Relaxed structures from a DFT study of O at the Σ13 (320)[001] symmetric tilt grain boundary in fcc Cu

They can include metastable forms and reference structures, such as a clean host or a free molecule. Learned potentials proposed many of the starting structures, and made any amorphous part.

A slab (Cu150O), relaxed in r2SCAN with the first 24 atoms held:
151
Lattice="5.3635 6.4461 0 -5.3635 6.4461 0 0 0 37.28" pbc="T T F"
Cu 0.001 3.443 16.398
Cu -1.787 9.889 16.398
Cu 1.788 9.889 16.398
Cu 0.001 1.024 16.873
Cu -1.787 7.47 16.873
Cu 1.788 7.47 16.873
Cu -1.787 4.942 17.011
Cu 1.788 4.942 17.011
Cu 0.001 11.388 17.011
Cu -1.787 2.52 18.138
Cu 1.788 2.519 18.138
Cu -3.575 6.287 18.144
Cu 0.001 6.287 18.144
Cu 3.576 6.287 18.144
Cu 0.001 8.966 18.138
Cu -1.787 4.937 19.281
Cu 1.788 4.937 19.281
Cu 0.001 11.383 19.281
Cu 0.001 1.023 19.424
Cu -1.787 7.469 19.424
Cu 1.788 7.469 19.424
Cu 0.001 3.444 19.907
Cu -1.787 9.89 19.907
Cu 1.788 9.89 19.907
Cu 0.002 1.498 6.51
Cu -1.785 7.944 6.509
Cu 1.79 7.943 6.51
Cu -1.786 5.475 6.939
Cu 1.79 5.475 6.939
Cu 0.002 11.921 6.94
Cu -1.786 2.987 7.36
Cu 1.79 2.987 7.359
Cu 0.002 9.433 7.36
Cu -3.573 6.945 7.828
Cu 0.002 6.945 7.828
Cu 3.578 6.945 7.828
Cu -3.574 4.457 8.282
Cu 0.002 4.456 8.281
Cu 3.578 4.457 8.282
Cu 0.002 2.007 8.866
Cu -1.786 8.453 8.866
Cu 1.79 8.453 8.867
Cu -1.786 5.962 9.347
Cu 1.79 5.962 9.346
Cu 0.002 12.408 9.347
Cu -1.786 3.486 9.825
Cu 1.79 3.486 9.825
Cu 0.002 9.932 9.825
Cu -3.574 7.45 10.347
Cu 0.001 7.449 10.346
Cu 3.577 7.45 10.347
Cu -3.574 4.963 10.798
Cu 0.002 4.963 10.797
Cu 3.577 4.963 10.797
Cu 0.001 2.487 11.332
Cu -1.786 8.933 11.333
Cu 1.789 8.933 11.334
Cu 0.001 0.013 11.823
Cu -1.787 6.459 11.823
Cu 1.789 6.459 11.823
Cu -1.787 3.963 12.285
Cu 1.789 3.964 12.284
Cu 0.001 10.409 12.285
Cu -3.575 7.951 12.85
Cu 0.001 7.951 12.849
Cu 3.577 7.951 12.85
Cu -3.575 5.461 13.26
Cu 0.001 5.461 13.259
Cu 3.577 5.461 13.26
Cu 0.001 2.972 13.833
Cu -1.787 9.418 13.834
Cu 1.789 9.418 13.834
Cu 0.001 0.527 14.32
Cu -1.787 6.973 14.319
Cu 1.789 6.973 14.319
Cu -1.786 4.441 14.703
Cu 1.789 4.441 14.703
Cu 0.001 10.886 14.704
Cu -3.575 8.464 15.411
Cu 0.001 8.463 15.41
Cu 3.576 8.464 15.411
Cu -3.575 5.968 15.693
Cu 0.001 5.968 15.692
Cu 3.576 5.968 15.692
Cu -3.576 5.969 20.598
Cu 0 5.969 20.598
Cu 3.577 5.969 20.597
Cu -3.575 8.463 20.885
Cu 0.001 8.463 20.882
Cu 3.576 8.463 20.883
Cu -1.787 4.441 21.591
Cu 1.79 4.441 21.591
Cu 0.001 10.887 21.592
Cu 0.001 0.527 21.976
Cu -1.789 6.974 21.973
Cu 1.791 6.973 21.973
Cu 0.001 2.972 22.462
Cu -1.786 9.418 22.461
Cu 1.789 9.418 22.461
Cu -3.574 5.462 23.03
Cu 0.001 5.462 23.025
Cu 3.578 5.462 23.03
Cu -3.576 7.953 23.449
Cu 0.002 7.952 23.444
Cu 3.579 7.953 23.449
Cu -1.787 3.966 24.01
Cu 1.789 3.965 24.01
Cu 0.001 10.41 24.014
Cu 0.001 0.013 24.471
Cu -1.787 6.461 24.47
Cu 1.79 6.461 24.469
Cu 0.001 2.49 24.971
Cu -1.787 8.933 24.96
Cu 1.789 8.933 24.96
Cu -3.578 4.964 25.488
Cu 0.001 4.965 25.481
Cu 3.581 4.964 25.487
Cu 0.001 7.453 25.947
Cu -3.579 7.449 25.951
Cu 3.582 7.449 25.952
Cu -1.792 3.482 26.473
Cu 1.794 3.482 26.472
Cu 0.002 9.918 26.484
Cu -1.792 5.959 26.95
Cu 1.795 5.959 26.95
Cu 0.002 12.401 26.965
Cu -1.791 8.446 27.439
Cu 1.795 8.446 27.439
Cu 0.002 1.999 27.46
Cu 0.002 4.483 27.939
Cu -3.577 4.474 27.959
Cu 3.581 4.474 27.959
Cu -3.58 6.962 28.429
Cu 0.002 6.966 28.404
Cu 3.584 6.962 28.429
Cu -1.767 2.983 28.962
Cu 1.773 2.983 28.962
Cu 0.002 9.399 29.007
Cu -1.791 5.477 29.472
Cu 1.796 5.477 29.472
Cu 0.002 11.86 29.473
Cu -1.802 7.934 29.904
Cu 1.807 7.934 29.904
Cu 0.002 1.587 29.959
Cu 0.003 4.046 30.34
Cu -1.834 10.382 30.339
Cu 1.838 10.382 30.338
Cu -3.542 6.413 30.844
Cu 3.546 6.413 30.844
Cu 0.002 6.501 30.775
O 0.002 0.217 31.313

A slab (Cu150O), relaxed in r2SCAN with the first 24 atoms held:
151
Lattice="5.3635 6.4461 0 -5.3635 6.4461 0 0 0 37.28" pbc="T T F"
Cu 0.001 3.443 16.398
Cu -1.787 9.889 16.398
Cu 1.788 9.889 16.398
Cu 0.001 1.024 16.873
Cu -1.787 7.47 16.873
Cu 1.788 7.47 16.873
Cu -1.787 4.942 17.011
Cu 1.788 4.942 17.011
Cu 0.001 11.388 17.011
Cu -1.787 2.52 18.138
Cu 1.788 2.519 18.138
Cu -3.575 6.287 18.144
Cu 0.001 6.287 18.144
Cu 3.576 6.287 18.144
Cu 0.001 8.966 18.138
Cu -1.787 4.937 19.281
Cu 1.788 4.937 19.281
Cu 0.001 11.383 19.281
Cu 0.001 1.023 19.424
Cu -1.787 7.469 19.424
Cu 1.788 7.469 19.424
Cu 0.001 3.444 19.907
Cu -1.787 9.89 19.907
Cu 1.788 9.89 19.907
O -3.573 8.134 5.968
Cu -0.029 1.44 6.437
Cu -1.754 7.885 6.437
Cu 1.79 7.971 6.508
Cu -1.739 5.42 6.956
Cu 1.789 5.527 6.952
Cu -0.045 11.867 6.956
Cu 1.789 3.063 7.315
Cu -1.769 2.965 7.373
Cu -0.015 9.411 7.372
Cu -3.574 6.897 7.824
Cu -0.004 6.959 7.822
Cu 3.583 6.959 7.822
Cu -3.574 4.433 8.276
Cu 0.021 4.463 8.32
Cu 3.558 4.463 8.32
Cu 0.01 1.995 8.853
Cu -1.794 8.441 8.853
Cu 1.79 8.445 8.878
Cu -1.789 5.959 9.339
Cu 0.005 12.406 9.339
Cu 1.79 5.969 9.359
Cu -1.78 3.479 9.828
Cu 1.789 3.479 9.807
Cu -0.005 9.926 9.827
Cu -3.574 7.44 10.337
Cu -0.005 7.445 10.35
Cu 3.583 7.445 10.351
Cu -3.574 4.957 10.797
Cu -0.004 4.967 10.809
Cu 3.582 4.967 10.809
Cu 0.007 2.482 11.328
Cu -1.793 8.928 11.328
Cu 1.789 8.931 11.332
Cu 0.005 0.011 11.825
Cu -1.791 6.457 11.824
Cu 1.789 6.458 11.83
Cu -1.786 3.962 12.285
Cu 1.789 3.966 12.275
Cu 0.001 10.408 12.285
Cu -3.575 7.949 12.849
Cu 0 7.951 12.849
Cu 3.577 7.95 12.85
Cu -3.575 5.459 13.262
Cu 0 5.462 13.267
Cu 3.577 5.462 13.267
Cu 0.003 2.973 13.829
Cu -1.789 9.419 13.829
Cu 1.789 9.417 13.833
Cu 0.001 0.526 14.318
Cu -1.787 6.972 14.318
Cu 1.789 6.972 14.323
Cu -1.787 4.439 14.703
Cu 1.789 4.439 14.702
Cu 0.001 10.885 14.704
Cu -3.575 8.464 15.408
Cu -0.001 8.464 15.41
Cu 3.578 8.463 15.41
Cu -3.575 5.968 15.693
Cu 0 5.967 15.695
Cu 3.577 5.967 15.694
Cu -3.575 5.968 20.597
Cu 0.001 5.968 20.595
Cu 3.576 5.968 20.595
Cu -3.575 8.463 20.884
Cu 0 8.463 20.883
Cu 3.576 8.463 20.883
Cu -1.786 4.441 21.593
Cu 1.789 4.442 21.593
Cu 0.001 10.888 21.593
Cu 0.001 0.526 21.972
Cu -1.787 6.973 21.971
Cu 1.789 6.973 21.972
Cu 0.001 2.972 22.46
Cu -1.787 9.418 22.46
Cu 1.789 9.418 22.46
Cu -3.574 5.461 23.028
Cu 0.002 5.462 23.027
Cu 3.577 5.462 23.027
Cu -3.574 7.95 23.444
Cu 0.001 7.951 23.443
Cu 3.577 7.951 23.444
Cu -1.786 3.963 24.016
Cu 1.789 3.963 24.016
Cu 0.001 10.409 24.016
Cu 0.001 0.013 24.469
Cu -1.787 6.459 24.469
Cu 1.789 6.459 24.469
Cu 0.001 2.485 24.96
Cu -1.787 8.931 24.96
Cu 1.789 8.932 24.96
Cu -3.574 4.963 25.486
Cu 0.001 4.963 25.486
Cu 3.577 4.964 25.486
Cu -3.574 7.452 25.946
Cu 0.001 7.452 25.946
Cu 3.577 7.452 25.946
Cu -1.786 3.475 26.482
Cu 1.789 3.476 26.482
Cu 0.001 9.921 26.482
Cu -1.786 5.96 26.953
Cu 1.79 5.96 26.953
Cu 0.002 12.406 26.953
Cu 0.002 2.002 27.442
Cu -1.786 8.448 27.442
Cu 1.79 8.447 27.442
Cu -3.574 4.472 27.949
Cu 0.002 4.472 27.949
Cu 3.578 4.472 27.949
Cu -3.574 6.969 28.416
Cu 0.002 6.969 28.416
Cu 3.578 6.969 28.416
Cu -1.785 2.972 28.999
Cu 1.791 2.972 29
Cu 0.002 9.418 28.999
Cu -1.785 5.458 29.464
Cu 1.791 5.458 29.463
Cu 0.002 11.904 29.464
Cu 0.002 1.505 29.916
Cu -1.785 7.951 29.916
Cu 1.79 7.952 29.916
Cu 0.003 3.987 30.351
Cu -1.785 10.433 30.352
Cu 1.79 10.433 30.352
Cu -3.574 6.466 30.772
Cu 0.003 6.466 30.771
Cu 3.578 6.466 30.772

A slab (Cu150O), relaxed in r2SCAN with the first 24 atoms held:
151
Lattice="5.3635 6.4461 0 -5.3635 6.4461 0 0 0 37.28" pbc="T T F"
Cu 0.001 3.443 16.398
Cu -1.787 9.889 16.398
Cu 1.788 9.889 16.398
Cu 0.001 1.024 16.873
Cu -1.787 7.47 16.873
Cu 1.788 7.47 16.873
Cu -1.787 4.942 17.011
Cu 1.788 4.942 17.011
Cu 0.001 11.388 17.011
Cu -1.787 2.52 18.138
Cu 1.788 2.519 18.138
Cu -3.575 6.287 18.144
Cu 0.001 6.287 18.144
Cu 3.576 6.287 18.144
Cu 0.001 8.966 18.138
Cu -1.787 4.937 19.281
Cu 1.788 4.937 19.281
Cu 0.001 11.383 19.281
Cu 0.001 1.023 19.424
Cu -1.787 7.469 19.424
Cu 1.788 7.469 19.424
Cu 0.001 3.444 19.907
Cu -1.787 9.89 19.907
Cu 1.788 9.89 19.907
O 2.89 3.806 6.387
Cu -0.166 1.408 6.484
Cu 1.913 7.905 6.503
Cu -1.812 8.32 6.513
Cu 1.823 5.434 6.814
Cu -1.806 5.671 6.916
Cu 0.069 11.913 6.936
Cu 1.48 2.965 7.321
Cu -1.771 3.055 7.356
Cu 0.192 9.444 7.375
Cu 0.03 6.998 7.744
Cu -3.6 7.014 7.83
Cu 3.57 6.895 7.902
Cu 3.621 4.378 8.226
Cu -3.511 4.516 8.304
Cu -0.063 4.551 8.308
Cu -0.059 2.002 8.88
Cu -1.765 8.421 8.902
Cu 1.84 8.449 8.878
Cu 1.77 5.944 9.299
Cu 0.001 12.384 9.347
Cu -1.789 5.998 9.354
Cu -1.788 3.503 9.849
Cu 1.763 3.468 9.795
Cu 0.025 9.921 9.815
Cu 0.027 7.448 10.345
Cu 3.57 7.438 10.376
Cu -3.595 7.455 10.352
Cu 3.564 4.94 10.74
Cu -3.57 4.974 10.814
Cu 0.001 4.97 10.806
Cu -0.011 2.486 11.349
Cu -1.788 8.931 11.329
Cu 1.793 8.937 11.346
Cu -0.005 0.009 11.825
Cu 1.791 6.448 11.817
Cu -1.782 6.468 11.824
Cu -1.786 3.968 12.299
Cu 1.788 3.959 12.269
Cu -0.003 10.412 12.276
Cu 3.572 7.95 12.864
Cu -3.578 7.951 12.855
Cu 0.006 7.953 12.851
Cu 3.575 5.456 13.242
Cu -3.575 5.463 13.265
Cu 0.003 5.463 13.265
Cu 0.003 2.972 13.84
Cu -1.787 9.418 13.827
Cu 1.786 9.422 13.838
Cu -0.001 0.525 14.321
Cu -1.786 6.974 14.319
Cu 1.787 6.972 14.321
Cu -1.786 4.441 14.709
Cu 1.794 4.441 14.697
Cu -0.003 10.888 14.701
Cu -3.574 8.464 15.411
Cu -0.001 8.465 15.411
Cu 3.575 8.463 15.413
Cu -3.576 5.969 15.693
Cu 0.001 5.968 15.694
Cu 3.575 5.965 15.686
Cu -3.575 5.968 20.596
Cu 0.001 5.967 20.596
Cu 3.576 5.968 20.596
Cu -3.575 8.462 20.885
Cu 0 8.462 20.883
Cu 3.576 8.463 20.882
Cu -1.786 4.441 21.593
Cu 1.789 4.441 21.594
Cu 0.001 10.886 21.593
Cu 0.001 0.525 21.972
Cu -1.787 6.972 21.972
Cu 1.789 6.972 21.972
Cu 0.001 2.971 22.46
Cu -1.786 9.417 22.46
Cu 1.789 9.418 22.46
Cu -3.574 5.461 23.027
Cu 0.001 5.461 23.028
Cu 3.578 5.461 23.028
Cu -3.574 7.95 23.444
Cu 0.001 7.951 23.444
Cu 3.578 7.95 23.443
Cu -1.786 3.963 24.016
Cu 1.789 3.963 24.016
Cu 0.001 10.409 24.017
Cu 0.001 0.013 24.47
Cu -1.786 6.459 24.47
Cu 1.789 6.459 24.469
Cu 0.001 2.485 24.96
Cu -1.787 8.931 24.961
Cu 1.789 8.931 24.96
Cu -3.574 4.964 25.486
Cu 0.001 4.963 25.487
Cu 3.577 4.963 25.487
Cu -3.574 7.452 25.946
Cu 0.002 7.452 25.946
Cu 3.577 7.452 25.946
Cu -1.786 3.476 26.483
Cu 1.789 3.476 26.483
Cu 0.002 9.921 26.483
Cu -1.786 5.96 26.954
Cu 1.79 5.96 26.953
Cu 0.002 12.406 26.954
Cu 0.002 2.002 27.443
Cu -1.786 8.448 27.443
Cu 1.79 8.448 27.442
Cu 3.578 4.472 27.95
Cu -3.574 4.472 27.95
Cu 0.002 4.472 27.95
Cu -3.574 6.97 28.417
Cu 0.002 6.969 28.416
Cu 3.578 6.97 28.416
Cu -1.785 2.973 29
Cu 1.79 2.973 29
Cu 0.003 9.418 29
Cu -1.786 5.458 29.465
Cu 1.791 5.458 29.464
Cu 0.002 11.904 29.465
Cu 0.002 1.506 29.917
Cu -1.786 7.952 29.916
Cu 1.79 7.952 29.916
Cu 0.003 3.988 30.352
Cu -1.785 10.434 30.353
Cu 1.79 10.434 30.353
Cu -3.574 6.466 30.773
Cu 0.002 6.467 30.772
Cu 3.578 6.467 30.773

A slab (Cu150O), relaxed in r2SCAN with the first 24 atoms held:
151
Lattice="5.3635 6.4461 0 -5.3635 6.4461 0 0 0 37.28" pbc="T T F"
Cu 0.001 3.443 16.398
Cu -1.787 9.889 16.398
Cu 1.788 9.889 16.398
Cu 0.001 1.024 16.873
Cu -1.787 7.47 16.873
Cu 1.788 7.47 16.873
Cu -1.787 4.942 17.011
Cu 1.788 4.942 17.011
Cu 0.001 11.388 17.011
Cu -1.787 2.52 18.138
Cu 1.788 2.519 18.138
Cu -3.575 6.287 18.144
Cu 0.001 6.287 18.144
Cu 3.576 6.287 18.144
Cu 0.001 8.966 18.138
Cu -1.787 4.937 19.281
Cu 1.788 4.937 19.281
Cu 0.001 11.383 19.281
Cu 0.001 1.023 19.424
Cu -1.787 7.469 19.424
Cu 1.788 7.469 19.424
Cu 0.001 3.444 19.907
Cu -1.787 9.89 19.907
Cu 1.788 9.89 19.907
Cu 0.002 1.501 6.508
Cu -1.786 7.947 6.509
Cu 1.79 7.948 6.509
Cu -1.786 5.479 6.939
Cu 1.79 5.479 6.939
Cu 0.002 11.925 6.938
Cu -1.786 2.991 7.358
Cu 1.79 2.991 7.358
Cu 0.002 9.437 7.359
Cu -3.574 6.949 7.827
Cu 0.002 6.949 7.828
Cu 3.578 6.949 7.827
Cu -3.574 4.46 8.28
Cu 0.002 4.461 8.281
Cu 3.578 4.461 8.281
Cu 0.002 2.01 8.865
Cu -1.786 8.457 8.865
Cu 1.79 8.456 8.865
Cu -1.786 5.966 9.346
Cu 1.79 5.966 9.346
Cu 0.002 12.412 9.346
Cu -1.787 3.489 9.823
Cu 1.789 3.489 9.824
Cu 0.001 9.935 9.824
Cu -3.575 7.453 10.345
Cu 0.001 7.453 10.346
Cu 3.577 7.453 10.345
Cu -3.574 4.967 10.796
Cu 0.001 4.967 10.797
Cu 3.577 4.967 10.797
Cu 0.001 2.491 11.332
Cu -1.787 8.937 11.332
Cu 1.789 8.937 11.332
Cu 0.001 0.016 11.823
Cu -1.787 6.462 11.823
Cu 1.789 6.462 11.822
Cu -1.787 3.966 12.284
Cu 1.789 3.966 12.284
Cu 0.001 10.412 12.284
Cu -3.575 7.953 12.849
Cu 0.001 7.953 12.849
Cu 3.577 7.953 12.849
Cu -3.574 5.463 13.258
Cu 0.001 5.463 13.259
Cu 3.577 5.463 13.259
Cu 0.001 2.973 13.833
Cu -1.786 9.419 13.833
Cu 1.789 9.419 13.833
Cu 0.001 0.528 14.319
Cu -1.787 6.974 14.319
Cu 1.789 6.974 14.319
Cu -1.787 4.441 14.703
Cu 1.789 4.441 14.703
Cu 0.002 10.888 14.703
Cu -3.575 8.464 15.411
Cu 0.001 8.464 15.411
Cu 3.576 8.464 15.41
Cu -3.575 5.969 15.691
Cu 0.001 5.969 15.692
Cu 3.576 5.968 15.692
Cu -3.574 5.968 20.596
Cu 0.001 5.968 20.597
Cu 3.576 5.967 20.597
Cu -3.575 8.465 20.882
Cu 0.001 8.464 20.881
Cu 3.576 8.463 20.881
Cu -1.784 4.442 21.594
Cu 1.789 4.442 21.595
Cu -0.001 10.889 21.594
Cu 0 0.528 21.972
Cu -1.785 6.975 21.972
Cu 1.789 6.974 21.974
Cu 0.001 2.973 22.46
Cu -1.785 9.42 22.459
Cu 1.789 9.422 22.456
Cu -3.574 5.464 23.027
Cu 0.005 5.464 23.033
Cu 3.574 5.464 23.033
Cu -3.574 7.952 23.439
Cu 0.004 7.955 23.442
Cu 3.575 7.954 23.442
Cu -1.785 3.968 24.018
Cu 1.79 3.964 24.018
Cu 0.001 10.414 24.018
Cu -0.001 0.015 24.465
Cu -1.783 6.462 24.465
Cu 1.789 6.462 24.477
Cu 0.004 2.488 24.954
Cu -1.788 8.935 24.955
Cu 1.79 8.936 24.955
Cu -3.574 4.968 25.486
Cu 0.007 4.96 25.496
Cu 3.573 4.96 25.496
Cu -3.573 7.453 25.934
Cu -0.001 7.454 25.942
Cu 3.581 7.454 25.942
Cu -1.784 3.474 26.48
Cu 1.79 3.471 26.5
Cu 0.001 9.92 26.48
Cu -1.782 5.962 26.947
Cu 0 12.408 26.946
Cu 1.79 5.956 26.965
Cu 0.002 2.009 27.439
Cu -1.784 8.456 27.439
Cu 1.791 8.453 27.431
Cu -3.573 4.472 27.94
Cu -0.003 4.475 27.967
Cu 3.585 4.475 27.967
Cu -3.573 6.969 28.398
Cu 0.014 6.969 28.409
Cu 3.567 6.969 28.409
Cu -1.79 2.988 29.003
Cu 1.791 2.958 29.019
Cu 0.009 9.435 29.003
Cu -1.795 5.457 29.465
Cu 1.791 5.514 29.491
Cu 0.013 11.902 29.465
Cu -0.009 1.484 29.875
Cu -1.773 7.931 29.875
Cu 1.791 7.978 29.906
Cu -0.071 3.993 30.419
Cu -1.71 10.44 30.418
Cu 1.792 10.441 30.362
O 1.791 3.979 30.824
Cu -3.573 6.476 30.768
Cu -0.039 6.541 30.781
Cu 3.62 6.54 30.781
